Relaxed structures: R-3m YOF(0001) on F-43m ZnS(111)A

4 cells of YOF(0001) on 4 of ZnS(111)A, with [11-20] along [10-1]; the film is strained by +0.3% and +0.3% in the plane and −0.2% along its normal. The learned potential PET-MAD placed the film on the substrate, for up to three pairs of terminations. DFT then relaxed up to 6 Å on each side of the interface, with the rest of the substrate held and the rest of the film rigid, and the same atoms of each slab alone.

The strained slab of R-3m YOF(0001) alone (24 F, 24 O and 24 Y atoms), relaxed in r2SCAN+rVV10:
72
Lattice="7.595 0 0 -3.7975 6.5775 0 0 0 30.72" pbc="T T F"
F -1.894 3.281 6.644
F 1.903 3.28 6.644
F -3.792 6.569 6.645
F 0.005 6.568 6.645
Y 0.005 2.183 7.701
Y 3.802 2.184 7.701
Y -1.895 5.472 7.701
Y 1.903 5.472 7.701
O 1.904 1.088 8.262
O 5.701 1.088 8.262
O 0.004 4.376 8.263
O 3.802 4.376 8.263
O 0.005 2.183 9.947
O 3.802 2.184 9.947
O -1.895 5.472 9.947
O 1.903 5.473 9.947
Y 1.903 1.087 10.506
Y 5.7 1.088 10.506
Y 0.004 4.376 10.506
Y 3.801 4.376 10.506
F -1.894 3.28 11.55
F 1.903 3.28 11.55
F 0.004 6.569 11.55
F 3.802 6.569 11.55
F 1.903 1.087 12.919
F 5.701 1.087 12.919
F 0.005 4.376 12.919
F 3.802 4.376 12.919
Y -1.894 3.279 13.96
Y 1.903 3.279 13.96
Y -3.793 6.568 13.96
Y 0.005 6.568 13.96
O 0.005 2.183 14.512
O 3.802 2.183 14.512
O -1.894 5.472 14.512
O 1.904 5.472 14.512
O -1.894 3.279 16.229
O 1.903 3.279 16.229
O -3.793 6.568 16.229
O 0.005 6.568 16.229
Y 0.005 2.183 16.781
Y 3.802 2.183 16.781
Y -1.894 5.472 16.781
Y 1.903 5.472 16.781
F 1.903 1.087 17.823
F 5.701 1.087 17.823
F 0.005 4.376 17.823
F 3.802 4.376 17.823
F 0.005 2.183 19.181
F 3.802 2.183 19.181
F -1.894 5.472 19.181
F 1.903 5.472 19.181
Y 1.903 1.087 20.235
Y 5.7 1.087 20.235
Y 0.004 4.376 20.235
Y 3.801 4.376 20.235
O -1.893 3.28 20.794
O 1.904 3.28 20.794
O -3.792 6.569 20.794
O 0.005 6.569 20.794
O 1.905 1.087 22.478
O 5.702 1.087 22.478
O 0.006 4.376 22.478
O 3.804 4.376 22.478
Y -1.894 3.279 23.045
Y 1.904 3.279 23.045
Y -3.792 6.568 23.045
Y 0.005 6.568 23.045
F 0.007 2.187 24.101
F 3.805 2.187 24.101
F -1.892 5.476 24.101
F 1.906 5.476 24.101

The interface (24 F, 24 O, 32 S, 24 Y and 32 Zn atoms), relaxed in r2SCAN+rVV10:
136
Lattice="7.595 0 0 -3.7975 6.5775 0 0 0 57.6" pbc="T T F"
S 1.9 1.062 7.072
S -0.032 4.409 7.074
S 3.834 4.409 7.073
Zn -1.897 5.488 7.947
Zn 0.385 2.419 8.006
Zn 3.415 2.419 8.004
Zn 1.9 5.043 8.004
S -0.017 2.185 10.27
S 3.81 2.186 10.268
S -1.898 5.483 10.292
S 1.898 5.5 10.269
Zn -1.901 3.311 11.048
Zn -3.78 6.568 11.049
Zn -0.018 6.57 11.048
Zn 1.896 3.291 11.06
S 0 0 13.377
S 3.798 0 13.377
S -1.899 3.289 13.377
S 1.899 3.289 13.377
Zn 1.899 1.096 14.152
Zn 5.696 1.096 14.152
Zn 0 4.385 14.152
Zn 3.797 4.385 14.152
S 1.899 1.096 16.478
S 5.696 1.096 16.478
S 0 4.385 16.478
S 3.797 4.385 16.478
Zn 0 2.192 17.253
Zn 3.797 2.192 17.253
Zn -1.899 5.481 17.253
Zn 1.899 5.481 17.253
S 0 2.192 19.578
S 3.797 2.192 19.578
S -1.899 5.481 19.578
S 1.899 5.481 19.578
Zn 0 0 20.354
Zn 3.798 0 20.354
Zn -1.899 3.289 20.354
Zn 1.899 3.289 20.354
S 0 0 22.679
S 3.798 0 22.679
S -1.899 3.289 22.679
S 1.899 3.289 22.679
Zn 1.899 1.096 23.454
Zn 5.696 1.096 23.454
Zn 0 4.385 23.454
Zn 3.797 4.385 23.454
S 3.798 4.384 25.739
S 1.837 1.131 25.792
S 5.759 1.132 25.791
S 0.001 4.312 25.791
Zn 3.798 2.177 26.437
Zn -1.885 5.487 26.438
Zn 1.886 5.488 26.436
Zn 0.001 2.191 26.897
S 3.798 2.185 28.741
S -1.892 5.483 28.743
S 1.895 5.483 28.74
Zn 0.002 6.576 29.016
S 0.001 2.191 29.36
Zn 2.096 3.401 29.831
Zn 5.498 3.401 29.832
Zn 3.798 6.348 29.831
S 3.795 4.384 31.189
F 3.778 2.01 33.035
F -0.017 2.188 33.002
F -1.761 5.568 33.037
F 1.726 5.566 33.032
Y 1.898 1.082 34.129
Y 5.659 1.081 34.129
Y -0.018 4.402 34.129
Y 3.779 4.38 34.071
O 1.902 3.297 34.642
O 5.657 3.296 34.641
O 3.779 6.549 34.642
O -0.018 6.574 34.758
O 1.863 1.102 36.365
O 5.694 1.101 36.366
O -0.019 4.362 36.366
O 3.779 4.381 36.373
Y 1.885 3.288 36.917
Y 5.673 3.287 36.917
Y -0.019 6.574 36.945
Y 3.779 6.568 36.917
F -0.019 2.188 37.974
F 3.779 2.182 37.962
F -1.911 5.481 37.962
F 1.874 5.48 37.962
F 1.88 3.285 39.328
F 5.677 3.285 39.328
F -0.019 6.574 39.328
F 3.779 6.574 39.328
Y -0.019 2.188 40.37
Y 3.779 2.188 40.37
Y -1.917 5.477 40.37
Y 1.88 5.477 40.37
O 1.88 1.092 40.922
O 5.678 1.092 40.922
O -0.019 4.381 40.922
O 3.779 4.381 40.922
O -0.019 2.188 42.639
O 3.779 2.188 42.639
O -1.918 5.477 42.639
O 1.88 5.477 42.639
Y 1.88 1.092 43.19
Y 5.677 1.092 43.19
Y -0.019 4.381 43.19
Y 3.779 4.381 43.19
F 1.88 3.285 44.232
F 5.677 3.285 44.232
F -0.019 6.574 44.232
F 3.779 6.574 44.232
F 1.88 1.092 45.591
F 5.677 1.092 45.591
F -0.019 4.381 45.591
F 3.779 4.381 45.591
Y 1.879 3.285 46.645
Y 5.677 3.285 46.645
Y -0.02 6.574 46.645
Y 3.778 6.574 46.645
O -0.018 2.189 47.204
O 3.779 2.189 47.204
O -1.917 5.478 47.204
O 1.881 5.478 47.204
O 1.881 3.285 48.888
O 5.679 3.285 48.888
O -0.017 6.574 48.888
O 3.78 6.574 48.888
Y -0.019 2.188 49.455
Y 3.779 2.188 49.455
Y -1.917 5.477 49.455
Y 1.88 5.477 49.455
F 1.883 1.096 50.51
F 5.68 1.096 50.51
F -0.016 4.385 50.51
F 3.781 4.385 50.51
